Relaxed surfaces of PTe2La3 (Immm)

Miller indices refer to the conventional cell with roughly a = 4.5 Å, b = 13.5 Å, c = 6.3 Å. A slab's termination, or an adsorbate's site, needn't be the most stable one. Unless it was free, the lattice is the bulk crystal's, which may come from another functional.

A (001) slab (12 La, 4 P and 8 Te atoms), relaxed in r2SCAN:
24
Lattice="4.4063 0 0 0 13.7471 0 0 0 25.1614" pbc="T T F"
Te 0 4.487 7.563
Te 0 9.26 7.563
P 0 0 8.037
La 2.203 2.008 7.985
La 2.203 11.739 7.985
La 2.203 6.874 8.098
La 0 4.887 10.892
La 0 8.86 10.892
P 2.203 6.874 10.967
Te 2.203 2.386 11.065
Te 2.203 11.362 11.065
La 0 0 11.203
La 2.203 6.874 13.959
Te 0 4.488 14.096
Te 0 9.259 14.096
P 0 0 14.194
La 2.203 1.986 14.27
La 2.203 11.761 14.27
La 0 0 17.063
P 2.203 6.874 17.125
La 0 4.866 17.177
La 0 8.882 17.177
Te 2.203 2.386 17.599
Te 2.203 11.361 17.599

A (001) slab with La2Te4 beyond the crystal's formula (20 La, 6 P and 16 Te atoms), relaxed in r2SCAN:
42
Lattice="4.4063 0 0 0 27.4942 0 0 0 25.1614" pbc="T T F"
Te 0 8.894 7.543
Te 0 4.313 7.567
Te 0 18.522 7.734
Te 0 23.091 7.696
La 2.203 6.739 7.943
La 2.203 1.914 8.014
La 2.203 20.685 8.08
La 2.203 25.461 8.113
P 0 27.444 8.124
La 0 8.964 10.719
Te 2.203 11.466 10.785
La 0 4.818 10.903
P 2.203 6.868 10.851
Te 2.203 16.063 10.901
La 0 18.524 10.919
P 2.203 20.621 10.996
Te 2.203 2.354 11.081
La 0 22.672 11.058
Te 2.203 25.104 11.212
La 0 27.475 11.24
La 0 13.763 11.274
La 2.203 6.893 13.922
Te 0 9.263 13.949
La 2.203 20.605 13.888
Te 0 4.52 14.08
La 2.203 11.695 14.104
P 0 13.746 14.165
La 2.203 15.844 14.242
P 0 0.006 14.311
La 2.203 2.055 14.258
Te 0 18.305 14.26
Te 0 22.902 14.376
La 2.203 25.404 14.442
P 2.203 6.924 17.037
La 0 8.907 17.048
La 0 4.959 17.148
La 0 13.683 17.081
La 0 0.134 17.219
Te 2.203 15.845 17.427
Te 2.203 11.277 17.466
Te 2.203 2.56 17.595
Te 2.203 25.473 17.618

A (001) slab with La2Te4 beyond the crystal's formula (20 La, 6 P and 16 Te atoms), relaxed in r2SCAN:
42
Lattice="4.4063 0 0 0 27.4942 0 0 0 28.3352" pbc="T T F"
Te 0 4.614 7.798
Te 0 9.133 7.798
La 2.203 6.874 7.972
Te 2.203 16.162 10.796
Te 2.203 25.079 10.796
Te 2.203 2.247 10.883
La 0 4.73 10.9
La 0 9.017 10.9
Te 2.203 11.5 10.883
P 2.203 6.874 11.041
La 0 18.624 11.081
P 2.203 20.621 11.078
La 0 22.617 11.081
La 0 13.814 11.304
La 0 27.427 11.304
La 2.203 1.982 14.168
Te 0 4.487 14.168
La 2.203 6.874 14.168
Te 0 9.26 14.168
La 2.203 11.765 14.168
P 0 13.793 14.168
La 2.203 15.804 14.168
Te 0 18.249 14.168
La 2.203 20.621 14.168
Te 0 22.993 14.168
La 2.203 25.437 14.168
P 0 27.448 14.168
La 0 13.814 17.032
La 0 27.427 17.032
P 2.203 6.874 17.294
La 0 18.624 17.254
P 2.203 20.621 17.257
La 0 22.617 17.254
La 0 4.73 17.435
La 0 9.017 17.435
Te 2.203 2.247 17.452
Te 2.203 11.5 17.452
Te 2.203 16.162 17.539
Te 2.203 25.079 17.539
La 2.203 6.874 20.363
Te 0 4.614 20.537
Te 0 9.133 20.537

A (001) slab with La4Te8 beyond the crystal's formula (22 La, 6 P and 20 Te atoms), relaxed in r2SCAN:
48
Lattice="4.4063 0 0 0 27.4942 0 0 0 31.509" pbc="T T F"
Te 0 4.644 7.734
Te 0 9.159 7.757
La 2.203 6.896 7.88
La 0 4.772 10.835
La 0 8.993 10.847
Te 2.203 2.333 10.853
Te 2.203 11.438 10.944
Te 2.203 25.277 10.9
P 2.203 6.885 10.967
Te 2.203 15.969 11.001
La 0 27.455 11.158
La 0 13.801 11.299
La 2.203 2.051 14.126
Te 0 4.498 14.092
La 2.203 6.869 14.131
Te 0 9.249 14.098
Te 0 18.334 14.093
Te 0 22.912 14.099
La 2.203 25.362 14.068
P 0 27.471 14.098
La 2.203 11.721 14.217
La 2.203 15.869 14.169
P 0 13.773 14.262
La 2.203 20.627 14.51
La 0 27.488 16.999
P 2.203 6.848 17.247
La 0 4.752 17.34
La 0 8.9 17.292
Te 2.203 2.287 17.416
Te 2.203 11.371 17.411
La 0 13.752 17.378
Te 2.203 16.122 17.417
La 0 18.569 17.383
P 2.203 20.644 17.411
La 0 22.753 17.441
Te 2.203 25.203 17.41
La 2.203 6.82 20.21
La 2.203 20.66 20.351
Te 0 4.652 20.508
P 0 13.736 20.542
Te 0 9.182 20.565
Te 0 22.838 20.609
La 2.203 11.627 20.662
La 2.203 15.848 20.674
Te 0 18.288 20.656
La 0 13.724 23.629
Te 2.203 11.462 23.752
Te 2.203 15.977 23.775

A (001) slab with La2Te4 beyond the crystal's formula (11 La, 3 P and 10 Te atoms), relaxed in r2SCAN:
24
Lattice="4.4063 0 0 0 13.7471 0 0 0 28.3352" pbc="T T F"
Te 0 4.617 7.792
Te 0 9.13 7.792
La 2.203 6.874 7.936
Te 2.203 2.3 10.881
La 0 4.749 10.888
La 0 8.998 10.888
Te 2.203 11.447 10.881
P 2.203 6.874 11.033
La 0 0 11.289
P 0 0 14.168
La 2.203 2.026 14.168
Te 0 4.508 14.168
La 2.203 6.874 14.168
Te 0 9.239 14.168
La 2.203 11.721 14.168
La 0 0 17.047
P 2.203 6.874 17.302
La 0 4.749 17.447
La 0 8.998 17.447
Te 2.203 2.3 17.455
Te 2.203 11.447 17.455
La 2.203 6.874 20.399
Te 0 4.617 20.543
Te 0 9.13 20.543

A (001) slab with La4Te6 beyond the crystal's formula (22 La, 6 P and 18 Te atoms), relaxed in r2SCAN:
46
Lattice="8.8126 0 0 0 13.7471 0 0 0 28.3352" pbc="T T F"
Te 0 8.815 7.62
Te 4.406 4.539 7.73
Te 4.406 9.075 7.807
La 2.327 6.853 8.133
La 6.486 6.853 8.133
Te 2.176 2.316 10.844
Te 6.636 2.316 10.844
La 0 8.947 10.885
Te 2.2 11.426 10.865
Te 6.612 11.426 10.865
La 4.406 4.728 10.985
P 2.2 6.843 11.043
P 6.613 6.843 11.043
La 4.406 8.961 10.992
La 0 4.773 11.116
La 4.406 0.001 11.287
La 0 13.73 11.32
Te 0 9.247 14.123
P 0 -0.001 14.185
P 4.406 0.001 14.151
La 2.208 2.015 14.167
La 6.605 2.015 14.167
Te 0 4.503 14.175
Te 4.406 4.5 14.212
La 2.203 6.874 14.168
La 6.609 6.874 14.168
Te 4.406 9.244 14.16
La 2.199 11.732 14.168
La 6.614 11.732 14.168
La 0 -0.001 17.049
La 4.406 0.017 17.015
La 4.406 8.975 17.22
La 0 4.786 17.343
P 2.206 6.905 17.292
P 6.606 6.905 17.292
La 4.406 4.8 17.45
La 0 9.019 17.351
Te 2.206 2.322 17.47
Te 6.607 2.322 17.47
Te 2.23 11.431 17.491
Te 6.583 11.431 17.491
La 2.08 6.894 20.202
La 6.733 6.894 20.202
Te 0 4.672 20.528
Te 0 9.208 20.605
Te 4.406 4.932 20.715
